Relaxed structures: Fd-3m C(100) on Fd-3m Lu2Ti2O7(100)

8 cells of C(100) on 1 of Lu2Ti2O7(100), with [010] along [011]; the film is strained by −1.3% and −1.3% in the plane and +0.4% along its normal. The learned potential PET-MAD placed the film on the substrate, for up to three pairs of terminations. DFT then relaxed up to 6 Å on each side of the interface, with the rest of the substrate held and the rest of the film rigid, and the same atoms of each slab alone.

The strained slab of Fd-3m C(100) alone (C128H16), relaxed in r2SCAN+rVV10:
144
Lattice="7.0265 0 0 0 7.0265 0 0 0 28" pbc="T T F"
C 2.906 0.438 6.887
C 3.882 1.406 6.889
C 1.153 2.189 6.889
C 2.124 3.162 6.888
C 6.422 3.951 6.89
C 0.371 4.92 6.889
C 4.664 5.708 6.889
C 5.637 6.679 6.889
C 5.092 0.862 7.579
C 1.696 0.979 7.579
C 3.334 2.617 7.576
C 6.971 2.742 7.577
C 1.581 4.373 7.577
C 5.211 4.498 7.578
C 6.847 6.129 7.574
C 3.453 6.254 7.576
C 0.756 0.041 8.384
C 6.035 1.799 8.383
C 4.276 3.554 8.383
C 2.515 5.316 8.387
C 4.274 0.042 8.636
C 2.517 1.799 8.635
C 0.763 3.558 8.638
C 6.033 5.313 8.637
C 6.912 0.923 9.334
C 5.153 2.675 9.329
C 3.398 4.436 9.329
C 1.637 6.195 9.334
C 3.396 0.922 9.473
C 1.643 2.679 9.473
C 6.908 4.433 9.475
C 5.154 6.191 9.474
C 2.509 0.033 10.3
C 6.043 0.054 10.299
C 0.754 1.792 10.3
C 4.286 1.81 10.3
C 6.018 3.543 10.3
C 2.531 3.569 10.299
C 0.771 5.322 10.299
C 4.264 5.302 10.3
C 1.64 0.921 11.191
C 5.153 0.921 11.191
C 3.396 2.678 11.191
C 6.91 2.678 11.191
C 1.64 4.434 11.191
C 5.153 4.434 11.191
C 3.396 6.191 11.191
C 6.91 6.191 11.191
C 0.761 0.043 12.084
C 4.275 0.043 12.084
C 2.518 1.799 12.084
C 6.031 1.799 12.084
C 0.761 3.556 12.084
C 4.275 3.556 12.084
C 2.518 5.313 12.084
C 6.031 5.313 12.084
C 3.396 0.921 12.976
C 6.91 0.921 12.976
C 1.64 2.678 12.976
C 5.153 2.678 12.976
C 3.396 4.434 12.976
C 6.91 4.434 12.976
C 1.64 6.191 12.976
C 5.153 6.191 12.976
C 2.518 0.043 13.869
C 6.031 0.043 13.869
C 0.761 1.799 13.869
C 4.275 1.799 13.869
C 2.518 3.556 13.869
C 6.031 3.556 13.869
C 0.761 5.313 13.869
C 4.275 5.313 13.869
C 1.64 0.921 14.762
C 5.153 0.921 14.762
C 3.396 2.678 14.762
C 6.91 2.678 14.762
C 1.64 4.434 14.762
C 5.153 4.434 14.762
C 3.396 6.191 14.762
C 6.91 6.191 14.762
C 0.761 0.043 15.655
C 4.275 0.043 15.655
C 2.518 1.799 15.655
C 6.031 1.799 15.655
C 0.761 3.556 15.655
C 4.275 3.556 15.655
C 2.518 5.313 15.655
C 6.031 5.313 15.655
C 3.396 0.921 16.544
C 6.909 0.921 16.544
C 1.639 2.677 16.544
C 5.153 2.677 16.544
C 3.396 4.434 16.544
C 6.909 4.434 16.544
C 1.639 6.191 16.544
C 5.153 6.191 16.544
C 2.518 0.043 17.435
C 6.031 0.043 17.435
C 0.761 1.799 17.435
C 4.275 1.799 17.435
C 2.518 3.556 17.435
C 6.031 3.556 17.435
C 0.761 5.312 17.435
C 4.275 5.312 17.435
C 1.638 0.92 18.321
C 5.152 0.92 18.321
C 3.395 2.676 18.321
C 6.908 2.676 18.321
C 1.638 4.433 18.321
C 5.152 4.433 18.321
C 3.395 6.189 18.321
C 6.908 6.189 18.321
C 0.758 0.039 19.222
C 4.271 0.039 19.222
C 2.515 1.796 19.222
C 6.028 1.796 19.222
C 0.758 3.553 19.222
C 4.271 3.553 19.222
C 2.515 5.309 19.222
C 6.028 5.309 19.222
C 3.5 1.025 20.06
C 7.013 1.025 20.06
C 1.744 2.782 20.06
C 5.257 2.782 20.06
C 3.5 4.538 20.06
C 7.013 4.538 20.06
C 1.744 6.295 20.06
C 5.257 6.295 20.06
H 0.699 1.737 20.308
H 4.212 1.737 20.308
H 2.455 3.494 20.308
H 5.968 3.494 20.308
H 0.699 5.251 20.308
H 4.212 5.251 20.308
H 2.455 7.007 20.308
H 5.968 7.007 20.308
H 3.234 0.754 21.083
H 6.748 0.754 21.083
H 1.478 2.51 21.083
H 4.991 2.51 21.083
H 3.234 4.267 21.083
H 6.748 4.267 21.083
H 1.478 6.024 21.083
H 4.991 6.024 21.083

The interface (C128H16Lu16O56Ti16), relaxed in r2SCAN+rVV10:
232
Lattice="7.0265 0 0 0 7.0265 0 0 0 50.4" pbc="T T F"
O 5.327 2.233 6.576
Ti 5.226 3.566 7.763
Lu 5.542 0.495 7.886
O 6.203 5.16 8.194
O 3.625 4.047 8.435
O 3.726 0.233 8.811
O 1.24 2.646 8.868
O 5.452 2.341 9.091
O 0.018 0.213 9.376
Lu 3.162 2.167 9.659
Ti 6.925 5.449 9.984
Ti 0.147 2.038 10.114
Lu 3.471 5.583 10.108
O 7.019 3.738 11.04
O 5.481 5.717 11.016
O 1.487 5.775 10.971
O 3.498 3.651 11.247
O 1.588 1.591 11.265
O 5.718 1.524 11.441
O 3.51 6.974 11.922
Ti 1.77 0.03 12.527
Ti 5.303 0.12 12.525
Lu 5.262 3.48 12.504
Lu 1.813 3.494 12.591
O 0 0 13.367
O 2.046 1.467 13.777
O 4.981 1.467 13.777
O 0 3.513 13.777
O 2.046 5.559 13.777
O 4.981 5.559 13.777
O 3.513 3.513 14.186
Lu 0 1.757 15.019
Ti 3.513 1.757 15.019
Lu 0 5.27 15.019
Ti 3.513 5.27 15.019
O 3.513 0 15.852
O 0 0 16.261
O 2.046 2.046 16.261
O 4.981 2.046 16.261
O 2.046 4.981 16.261
O 4.981 4.981 16.261
O 0 3.513 16.67
Lu 1.757 0 17.503
Lu 5.27 0 17.503
Ti 1.757 3.513 17.503
Ti 5.27 3.513 17.503
O 3.513 3.513 18.336
O 3.513 0 18.745
O 1.467 2.046 18.745
O 5.559 2.046 18.745
O 1.467 4.981 18.745
O 5.559 4.981 18.745
O 0 0 19.154
Ti 0 1.757 19.987
Lu 3.513 1.757 19.987
Ti 0 5.27 19.987
Lu 3.513 5.27 19.987
O 0 3.513 20.82
O 1.467 1.467 21.229
O 5.559 1.467 21.229
O 3.513 3.513 21.229
O 1.467 5.559 21.229
O 5.559 5.559 21.229
O 3.513 0 21.638
Lu 5.324 3.591 22.401
Lu 1.757 3.571 22.49
Ti 1.785 6.899 22.489
Ti 5.271 7.024 22.456
O 7.022 0.079 23.048
O 7.015 3.441 23.687
O 2.09 5.506 23.659
O 5.114 5.479 23.73
O 1.977 1.414 23.872
O 4.994 1.329 23.952
O 3.522 3.389 24
Lu 6.989 1.513 24.757
Ti 3.405 1.671 24.933
Ti 3.721 5.085 24.962
Lu 6.787 4.955 25.256
O 3.49 6.916 25.578
O 0.265 6.898 26.004
O 4.906 4.576 26.151
O 2.114 4.773 26.171
O 0.106 3.007 26.374
O 2.608 1.951 26.689
Lu 1.975 6.765 27.082
Ti 1.597 3.43 27.26
O 0.717 5.111 28.198
C 2.133 3.544 29.445
C 1.01 4.706 29.486
C 2.798 6.406 29.533
C 5.563 0.126 29.601
C 4.595 1.103 29.603
C 0.323 1.874 29.591
C 6.372 2.859 29.632
C 3.794 5.403 29.676
C 3.383 0.554 30.296
C 6.78 0.67 30.291
C 5.146 2.316 30.284
C 1.527 2.45 30.298
C 6.907 4.083 30.302
C 3.263 4.159 30.259
C 1.626 5.813 30.318
C 5.027 5.933 30.284
C 2.447 1.496 31.103
C 4.205 3.247 31.096
C 5.961 5.005 31.11
C 0.696 6.764 31.108
C 5.97 1.493 31.344
C 0.712 3.265 31.325
C 2.433 5.003 31.323
C 4.188 6.768 31.347
C 1.569 0.62 32.05
C 3.327 2.368 32.046
C 5.081 4.125 32.043
C 6.841 5.889 32.049
C 5.085 0.613 32.178
C 6.848 2.38 32.171
C 1.576 4.128 32.177
C 3.321 5.877 32.174
C 0.703 1.488 33.008
C 4.197 1.503 33.01
C 2.46 3.241 33.008
C 5.955 3.261 33.006
C 0.685 5.017 33.008
C 4.215 4.994 33.006
C 2.437 6.773 33.008
C 5.973 6.754 33.011
C 3.328 0.616 33.9
C 6.841 0.616 33.9
C 1.571 2.372 33.9
C 5.085 2.372 33.9
C 3.328 4.129 33.9
C 6.841 4.129 33.9
C 1.571 5.885 33.9
C 5.085 5.885 33.9
C 2.45 1.494 34.792
C 5.963 1.494 34.792
C 0.693 3.25 34.792
C 4.206 3.25 34.792
C 2.45 5.007 34.792
C 5.963 5.007 34.792
C 0.693 6.764 34.792
C 4.206 6.764 34.792
C 1.571 0.616 35.685
C 5.085 0.616 35.685
C 3.328 2.372 35.685
C 6.841 2.372 35.685
C 1.571 4.129 35.685
C 5.085 4.129 35.685
C 3.328 5.885 35.685
C 6.841 5.885 35.685
C 0.693 1.494 36.578
C 4.206 1.494 36.578
C 2.45 3.25 36.578
C 5.963 3.25 36.578
C 0.693 5.007 36.578
C 4.206 5.007 36.578
C 2.45 6.764 36.578
C 5.963 6.764 36.578
C 3.328 0.616 37.471
C 6.841 0.616 37.471
C 1.571 2.372 37.471
C 5.085 2.372 37.471
C 3.328 4.129 37.471
C 6.841 4.129 37.471
C 1.571 5.885 37.471
C 5.085 5.885 37.471
C 2.45 1.494 38.364
C 5.963 1.494 38.364
C 0.693 3.25 38.364
C 4.206 3.25 38.364
C 2.45 5.007 38.364
C 5.963 5.007 38.364
C 0.693 6.764 38.364
C 4.206 6.764 38.364
C 1.571 0.616 39.253
C 5.084 0.616 39.253
C 3.328 2.372 39.253
C 6.841 2.372 39.253
C 1.571 4.129 39.253
C 5.084 4.129 39.253
C 3.328 5.886 39.253
C 6.841 5.886 39.253
C 0.693 1.494 40.144
C 4.206 1.494 40.144
C 2.45 3.251 40.144
C 5.963 3.251 40.144
C 0.693 5.007 40.144
C 4.206 5.007 40.144
C 2.45 6.764 40.144
C 5.963 6.764 40.144
C 3.327 0.617 41.03
C 6.84 0.617 41.03
C 1.57 2.373 41.03
C 5.083 2.373 41.03
C 3.327 4.13 41.03
C 6.84 4.13 41.03
C 1.57 5.887 41.03
C 5.083 5.887 41.03
C 2.447 1.497 41.931
C 5.96 1.497 41.931
C 0.69 3.254 41.931
C 4.203 3.254 41.931
C 2.447 5.01 41.931
C 5.96 5.01 41.931
C 0.69 6.767 41.931
C 4.203 6.767 41.931
C 1.675 0.511 42.769
C 5.189 0.511 42.769
C 3.432 2.268 42.769
C 6.945 2.268 42.769
C 1.675 4.025 42.769
C 5.189 4.025 42.769
C 3.432 5.781 42.769
C 6.945 5.781 42.769
H 0.63 1.556 43.016
H 4.144 1.556 43.016
H 2.387 3.312 43.016
H 5.9 3.312 43.016
H 0.63 5.069 43.016
H 4.144 5.069 43.016
H 2.387 6.826 43.016
H 5.9 6.826 43.016
H 1.409 0.783 43.792
H 4.923 0.783 43.792
H 3.166 2.539 43.792
H 6.679 2.539 43.792
H 1.409 4.296 43.792
H 4.923 4.296 43.792
H 3.166 6.053 43.792
H 6.679 6.053 43.792
